Relaxed surfaces of TeSO4 (Cc)

Miller indices refer to the conventional cell with roughly a = 8.0 Å, b = 12.7 Å, c = 4.5 Å, beta = 121.8°. A slab's termination, or an adsorbate's site, needn't be the most stable one. Unless it was free, the lattice is the bulk crystal's, which may come from another functional.

A (11-1) slab (48 O, 12 S and 12 Te atoms), relaxed in r2SCAN with the first 26 atoms held:
72
Lattice="7.2779 0 0 -1.414 12.0044 0 0 0 26.7054" pbc="T T F"
O 3.354 5.975 11.278
O -0.992 11.977 11.278
S 2.382 2.457 12.236
S 5.314 8.459 12.236
O 3.805 1.915 12.391
O 5.342 4.881 12.42
O -0.541 7.917 12.391
O 0.996 10.884 12.42
O 6.078 0.927 12.947
O 2.32 3.784 12.921
O 1.732 6.93 12.947
O 5.252 9.786 12.921
Te 3.483 5.882 13.171
Te -0.863 11.885 13.171
S 6.423 4.2 13.261
S 2.077 10.202 13.261
O 1.575 1.558 13.361
O 4.507 7.56 13.361
O -0.29 5.221 14.196
O 2.642 11.223 14.196
Te 4.879 1.483 14.31
O 5.502 3.357 14.341
Te 0.533 7.485 14.31
O 1.156 9.359 14.341
O 6.494 0.886 15.427
O 2.148 6.888 15.427
O 0.295 11.511 6.795
O 0.905 6.927 8.036
S -0.606 7.408 7.951
O 5.775 3.995 8.064
O 2.419 9.963 8.097
O 4.704 1.162 8.433
S 3.451 2.032 8.438
S -0.16 3.137 8.439
O -0.65 8.781 8.478
Te 0.264 11.239 8.532
O 3.331 5.803 8.704
O 5.644 11.966 8.684
O 0.849 4.109 8.853
S 3.423 9.374 8.988
O 2.379 1.167 9.178
O 6.01 6.559 9.183
O 3.674 3.116 9.562
Te 4.836 4.922 9.581
Te 1.852 6.493 9.809
O 6.676 2.479 9.865
O 2.438 8.271 10.021
Te 6.029 0.545 10.12
O 3.754 10.338 10.099
S 4.086 9.425 16.322
O 2.616 2.782 16.515
S 1.066 3.349 16.459
O 5.437 8.893 16.543
O -0.303 11.609 16.54
O 4.338 5.953 16.582
O 0.456 7.821 17.012
O 4.021 10.836 17.019
O 1.133 4.63 17.185
Te 6.65 0.518 17.266
O 4.908 1.756 17.298
Te 2.224 6.95 17.341
S 5.312 5.173 17.399
O 0.424 2.377 17.493
O 3.159 8.676 17.479
S 0.834 11.101 17.498
Te 3.499 2.48 18.239
O 2.611 0.306 18.335
O 4.26 4.265 18.404
O 5.887 6.057 18.477
O 0.03 10.25 18.55
Te -0.443 8.197 18.67
O 1.085 7.635 19.485

A (010) slab (16 O, 4 S and 4 Te atoms), relaxed in r2SCAN:
24
Lattice="4.4156 0 0 -0.4406 6.6655 0 0 0 25.369" pbc="T T F"
O 2.682 3.231 6.794
Te 4.099 3.382 7.852
O -0.347 5.632 7.982
S 3.469 0.074 8.135
O 0.008 1.326 8.202
O 2.881 3.413 9.555
O 2.543 6.62 9.602
S 3.178 3.544 11.081
O -0.178 4.748 11.117
Te 4.386 0.061 11.278
O 4.08 2.42 11.463
O 2.244 6.587 12.088
O 0.036 6.587 13.281
O 1.872 2.42 13.906
Te 2.179 0.061 14.091
S 0.97 3.544 14.288
O 2.03 4.748 14.252
O 0.673 3.413 15.814
O 0.335 6.62 15.767
S 1.261 0.074 17.234
O 2.216 1.326 17.167
O 1.861 5.632 17.387
Te 1.891 3.382 17.517
O 0.475 3.231 18.575

A (11-1) slab (48 O, 12 S and 12 Te atoms), relaxed in r2SCAN with the first 24 atoms held:
72
Lattice="6.68 0 0 0.2912 13.0789 0 0 0 25.7477" pbc="T T F"
S 3.427 1.062 11.278
S 0.233 7.602 11.278
O 3.289 2.578 11.433
O 6.775 9.118 11.433
O 6.629 2.658 11.462
O 3.435 9.197 11.462
O 2.262 0.424 11.963
O 3.179 5.054 11.989
O 5.748 6.963 11.963
O 6.665 11.593 11.989
Te 6.546 0.547 12.213
Te 3.352 7.087 12.213
S 0.087 3.928 12.304
S 3.573 10.467 12.304
O 4.589 0.731 12.404
O 1.394 7.271 12.404
O 5.602 3.987 13.238
O 2.407 10.526 13.238
O 1.249 3.47 13.384
Te 3.206 3.733 13.353
O 4.734 10.009 13.384
Te 6.692 10.272 13.353
O 3.034 5.447 14.469
O 6.519 11.986 14.469
S 4.199 2.891 6.631
O 2.967 2.152 6.915
O 0.572 4.185 6.907
O 3.96 4.412 7.018
S 0.919 8.964 7.448
O 4.072 9.977 7.364
O 0.743 10.451 7.388
Te 0.435 1.983 7.495
S 4.262 11.492 7.703
O 0.328 13.072 7.739
O 5.18 2.426 7.844
S 0.627 5.416 7.779
O 3.854 6.908 7.856
O 6.43 8.331 8.07
O 3.051 12.01 8.336
O 1.865 5.026 8.841
O 6.181 5.36 8.765
Te 3.791 5.242 8.867
Te 3.902 8.55 8.94
O 2.034 8.843 8.852
O 5.256 11.343 9.079
Te 0.449 11.881 9.186
O 6.472 0.409 10.306
O 3.377 6.953 10.305
S 6.721 6.007 15.503
S 3.533 12.56 15.505
O 6.37 1.283 15.705
O 6.629 7.489 15.731
O 3.181 7.838 15.654
O 3.15 0.954 15.758
O 6.574 10.001 15.939
O 3.093 3.477 15.963
O 5.51 5.316 16.033
O 2.317 11.853 15.999
Te 3.123 5.421 16.435
Te 6.606 11.937 16.443
S 3.321 9.029 16.536
S 6.512 2.487 16.567
O 1.154 5.534 16.625
O 4.64 12.059 16.627
O 5.352 2.559 17.546
O 4.532 8.683 17.539
O 2.16 9.078 17.513
O 1.044 2.176 17.566
Te 3.07 2.486 17.616
Te 6.548 8.988 17.582
O 3.008 4.227 18.306
O 6.489 10.739 18.275

A (021) slab (32 O, 8 S and 8 Te atoms), relaxed in r2SCAN with the first 18 atoms held:
48
Lattice="7.4104 0 0 -1.6953 7.5733 0 0 0 27.7578" pbc="T T F"
O 3.768 2.719 11.844
Te 1.867 1.539 11.969
Te 4.554 7.275 12.129
S 4.954 2.656 12.809
S 0.854 4.556 12.828
O 5.096 1.027 13.033
O 1.108 2.951 13.122
O 2.127 5.169 13.415
O -1.425 7.465 13.588
O -0.257 4.79 13.799
O 4.458 3.028 14.17
O 4.26 5.921 14.571
O 2.321 0.078 15.073
Te -1.275 6.471 15.198
Te 3.107 4.634 15.358
S 3.507 0.014 16.038
S 6.818 1.914 16.057
O 1.954 5.958 16.262
O 2.83 5.464 6.756
O 1.178 3.55 7.978
Te 3.003 4.47 8.204
O 5.257 5.528 8.574
Te 0.274 2.325 9.099
S 2.274 7.353 9.397
S -1.019 5.357 9.503
O 2.358 5.73 9.637
O 6.336 3.48 9.676
O 2.723 0.107 10.175
O 5.18 0.281 10.173
O 1.65 2.665 10.407
O 6.008 5.685 10.892
O -0.014 0.997 11.28
O 6.983 0.297 16.267
O 0.749 2.402 16.757
O 4.508 4.881 16.754
O 5.693 2.23 16.919
O 2.988 0.417 17.357
O 2.794 3.413 18.025
O -0.822 5.274 18.179
Te 1.514 2.191 18.633
Te 4.648 4.289 18.61
S 5.549 0.25 19.017
S 0.306 5.292 19.238
O 6.941 0.594 19.339
O 0.39 3.459 19.437
O 3.869 5.682 19.463
O 4.595 0.709 20.001
O -0.229 5.629 20.53

A (130) slab (24 O, 6 S and 6 Te atoms), relaxed in r2SCAN with the first 12 atoms held:
36
Lattice="4.4156 0 0 1.5469 11.742 0 0 0 23.6694" pbc="T T F"
O 1.904 1.415 10.625
Te 4.023 6.415 10.682
O 2.382 10.109 11.02
O 2.299 5.884 11.276
S 0.97 2.163 11.521
O 3.672 8.335 12.1
O 2.061 3.18 12.226
O 4.507 5.252 12.303
S 2.737 9.471 12.364
O 0.615 1.249 12.696
Te 1.815 4.961 13.044
O 3.829 10.559 12.956
O 4.019 7.439 7.186
O 2.914 4.009 7.478
Te 4.495 1.037 7.599
O 2.704 0.579 7.861
S 2.986 8.122 7.928
O 4.562 2.561 8.725
O 4.016 9.421 8.697
S 3.257 3.756 8.856
O 2.06 11.436 8.888
O 2.62 7.363 9.202
O 4.258 4.865 9.361
Te 3.776 10.981 9.726
O 1.226 7.193 14.193
Te 1.925 0.487 14.273
O 0.542 3.976 14.378
O 1.871 11.19 14.609
S 4.6 7.61 15.153
O 0.799 1.76 15.473
O 2.562 3.457 15.615
S 1.102 3.335 15.72
O 4.011 11.206 16
O 4.33 6.654 16.189
O 1.413 9 16.375
Te 1.431 10.807 16.466
